Relaxed structures from a DFT study of gaseous InMe2F; name: fluorodimethylindium

They can include metastable forms and fragments. An ion may have rearranged or come apart. Learned potentials proposed many of the starting structures.

The neutral form of InMe2F (2 C, 1 F, 6 H and 1 In atoms, singlet), relaxed in ωB97X-D3(BJ):
10
pbc="F F F"
In 0.093 0.136 -0.362
C 0.784 -1.865 -0.195
H 1.872 -1.872 -0.285
H 0.502 -2.327 0.751
H 0.374 -2.449 -1.02
C -0.909 1.681 0.694
H -0.351 2.611 0.571
H -1.014 1.459 1.756
H -1.901 1.822 0.262
F 0.55 0.804 -2.172

The cation of InMe2F (2 C, 1 F, 6 H and 1 In atoms, charge +1, doublet), relaxed in ωB97X-D3(BJ):
10
pbc="F F F"
In 0.268 0.058 -0.964
C 0.576 -1.828 -0.103
H 1.357 -1.723 0.648
H -0.363 -2.145 0.347
H 0.882 -2.502 -0.902
C -0.694 1.606 0.739
H -0.475 2.501 0.163
H -0.077 1.368 1.601
H -1.713 1.225 0.726
F 0.24 1.439 -2.255

The anion of InMe2F (2 C, 1 F, 6 H and 1 In atoms, charge -1, doublet), relaxed in ωB97X-D3(BJ):
10
pbc="F F F"
In -0.916 -0.251 -0.412
C -0.638 1.523 0.891
H 0.315 2.002 0.638
H -0.619 1.239 1.948
H -1.442 2.248 0.738
C 0.802 -1.654 -0.374
H 1.721 -1.095 -0.585
H 0.685 -2.43 -1.135
H 0.9 -2.135 0.605
F -0.808 0.553 -2.315
